Relaxed point defects in TiNbC2 (R-3m)

Each is one defect in a periodic cell, named by the atoms that it adds and removes. Nearby atoms may have rearranged, and its site needn't be the most stable one. Unless it was free, the lattice is the bulk crystal's, which may come from another functional.

Zr in place of one Ti atom (C30Nb15Ti14Zr), relaxed in r2SCAN:
60
Lattice="4.6795 -6.304 -5.0814 3.1197 -7.2046 5.0814 -7.7992 -0.9006 -5.0814" pbc="T T T"
Nb -1.55 -8.111 -7.599
Nb -3.118 -5.391 -7.599
C -1.559 -9.906 -6.32
C -3.12 -7.205 -6.315
C 0 -7.205 -6.319
C -4.681 -4.503 -6.321
Ti -1.568 -11.69 -5.08
Ti 0.002 -9.006 -5.078
Ti 3.108 -9.024 -5.081
Ti -1.558 -6.302 -5.078
Ti 1.539 -6.305 -5.079
Ti -3.118 -3.601 -5.081
C 1.604 -13.483 -3.802
C 0.01 -10.808 -3.842
C 3.121 -10.808 -3.837
C 4.677 -8.155 -3.8
C -1.556 -8.106 -3.844
C 1.557 -8.109 -3.835
C -3.119 -5.402 -3.845
C -0.002 -5.405 -3.838
C 3.078 -5.381 -3.799
C -4.684 -2.699 -3.85
C -1.562 -2.703 -3.845
Nb -3.107 -7.198 -2.563
Nb -4.677 -4.496 -2.551
Nb -3.125 -1.807 -2.551
Nb 3.125 -12.603 -2.531
Nb -1.551 -9.908 -2.548
Nb 1.558 -9.905 -2.537
Nb 4.677 -9.914 -2.531
Nb 0 -7.205 -2.541
Nb 3.107 -7.211 -2.518
Nb -1.558 -4.504 -2.544
Nb 1.551 -4.501 -2.533
C -3.078 -9.029 -1.283
C -4.677 -6.255 -1.281
C -1.604 -0.926 -1.279
C 1.562 -11.706 -1.236
C 4.684 -11.71 -1.232
C 0.002 -9.005 -1.243
C 3.119 -9.008 -1.236
C -1.557 -6.301 -1.246
C 1.556 -6.303 -1.237
C -3.121 -3.602 -1.244
C -0.01 -3.602 -1.24
Ti 3.118 -10.808 0
Ti -1.539 -8.104 -0.002
Ti 1.558 -8.107 -0.004
Ti 4.68 -8.106 0.001
Ti -3.108 -5.386 0
Ti -0.002 -5.403 -0.003
Ti 3.119 -5.403 -0.001
Ti 1.568 -2.72 -0.001
Zr 0 0 0
C 4.681 -9.906 1.239
C 0 -7.204 1.237
C 3.12 -7.205 1.233
C 1.559 -4.503 1.238
Nb 3.118 -9.019 2.518
Nb 1.55 -6.299 2.518

Zr in place of one Nb atom (C30Nb14Ti15Zr), relaxed in r2SCAN:
60
Lattice="4.6795 -6.304 -5.0814 3.1197 -7.2046 5.0814 -7.7992 -0.9006 -5.0814" pbc="T T T"
Nb -1.561 -8.103 -7.622
Nb -3.118 -5.405 -7.622
C -1.561 -9.905 -6.322
C -3.119 -7.204 -6.326
C 0.001 -7.204 -6.325
C -4.68 -4.504 -6.323
Ti 1.56 -11.701 -5.075
Ti 0.011 -9.01 -5.09
Ti -1.553 -6.3 -5.088
Ti 1.56 -6.304 -5.081
Ti 4.673 -6.308 -5.074
Ti -3.119 -3.592 -5.09
C -1.528 -8.123 -3.86
C -3.118 -5.367 -3.859
C 1.56 -13.509 -3.837
C 0.002 -10.808 -3.841
C 3.122 -10.806 -3.838
C 1.563 -8.106 -3.842
C 4.679 -8.107 -3.838
C 0.005 -5.401 -3.842
C 3.119 -5.404 -3.838
C -4.679 -2.7 -3.839
C -1.562 -2.7 -3.843
Nb 3.118 -12.608 -2.541
Nb -1.554 -9.913 -2.54
Nb 1.562 -9.908 -2.543
Nb 4.678 -9.905 -2.539
Zr -3.12 -7.205 -2.541
Nb 0.009 -7.205 -2.542
Nb 3.121 -7.205 -2.54
Nb -4.685 -4.496 -2.541
Nb -1.557 -4.495 -2.539
Nb 1.56 -4.504 -2.539
Nb -3.12 -1.8 -2.542
C 1.56 -11.706 -1.243
C 4.676 -11.707 -1.24
C -3.121 -9.042 -1.222
C 0.001 -9.006 -1.245
C 3.118 -9.006 -1.243
C -4.712 -6.286 -1.221
C -1.528 -6.285 -1.223
C 1.561 -6.303 -1.242
C -3.115 -3.598 -1.242
C 0.002 -3.604 -1.238
C -1.565 -0.903 -1.239
Ti 3.118 -10.807 -0.001
Ti 6.228 -10.802 0.008
Ti -1.556 -8.108 0.006
Ti 1.55 -8.11 -0.008
Ti 4.679 -8.111 -0.007
Ti 0.01 -5.398 0.008
Ti 3.116 -5.401 -0.006
Ti -1.558 -2.702 0.001
Ti 1.559 -2.713 0.008
C 4.675 -9.91 1.242
C -0.001 -7.205 1.242
C 3.088 -7.224 1.223
C 1.559 -4.503 1.245
Nb 3.117 -9.014 2.539
Nb 1.551 -6.303 2.542

Zr in place of one C atom (C29Nb15Ti15Zr), relaxed in r2SCAN:
60
Lattice="4.6795 -6.304 -5.0814 3.1197 -7.2046 5.0814 -7.7992 -0.9006 -5.0814" pbc="T T T"
Nb -1.504 -8.11 -7.669
Nb -3.095 -5.347 -7.704
C -1.524 -9.955 -6.336
C 0.045 -7.205 -6.345
C -4.704 -4.443 -6.328
Zr -3.284 -7.222 -5.518
Ti 0.01 -9.004 -5.108
Ti 1.636 -6.303 -5.139
Ti -3.11 -3.618 -5.102
Ti -1.191 -6.139 -5.023
C 1.567 -13.507 -3.863
C 3.104 -10.805 -3.856
C -1.592 -8.092 -3.932
C 1.569 -8.109 -3.867
C 4.667 -8.094 -3.859
C -3.123 -5.454 -3.938
C 3.139 -5.417 -3.858
C -1.555 -2.701 -3.857
C 0.014 -10.827 -3.844
C 0.083 -5.368 -3.807
C -4.689 -2.684 -3.843
Nb 3.05 -7.26 -2.691
Nb 3.13 -12.61 -2.561
Nb -3.115 -1.797 -2.579
Nb -1.541 -9.911 -2.514
Nb 1.571 -9.918 -2.548
Nb 4.668 -9.912 -2.54
Nb -3.109 -7.211 -2.524
Nb 0.002 -7.206 -2.526
Nb -4.681 -4.483 -2.528
Nb -1.565 -4.492 -2.543
Nb 1.55 -4.502 -2.538
C 1.585 -11.699 -1.251
C 4.7 -11.718 -1.257
C -3.122 -8.993 -1.256
C 0.004 -9.005 -1.256
C -4.664 -6.313 -1.261
C -1.568 -6.304 -1.256
C -3.12 -3.609 -1.265
C -0.027 -3.59 -1.253
C -1.545 -0.899 -1.276
C 3.127 -8.993 -1.238
C 1.537 -6.302 -1.243
Ti 6.288 -10.884 -0.026
Ti 3.116 -10.801 -0.02
Ti -4.666 -8.104 -0.009
Ti -1.555 -8.092 -0.008
Ti 1.577 -8.085 -0.023
Ti -3.107 -5.409 -0.021
Ti -0.086 -5.41 -0.011
Ti -1.565 -2.718 -0.049
Ti 1.508 -2.62 -0.017
Ti 4.766 -8.542 0.086
Ti 2.711 -5.12 0.075
C 0.001 -7.205 1.221
C 3.143 -7.191 1.185
C 4.701 -10.017 1.293
C 1.44 -4.425 1.295
Nb 3.097 -9.008 2.541
Nb 1.54 -6.31 2.533
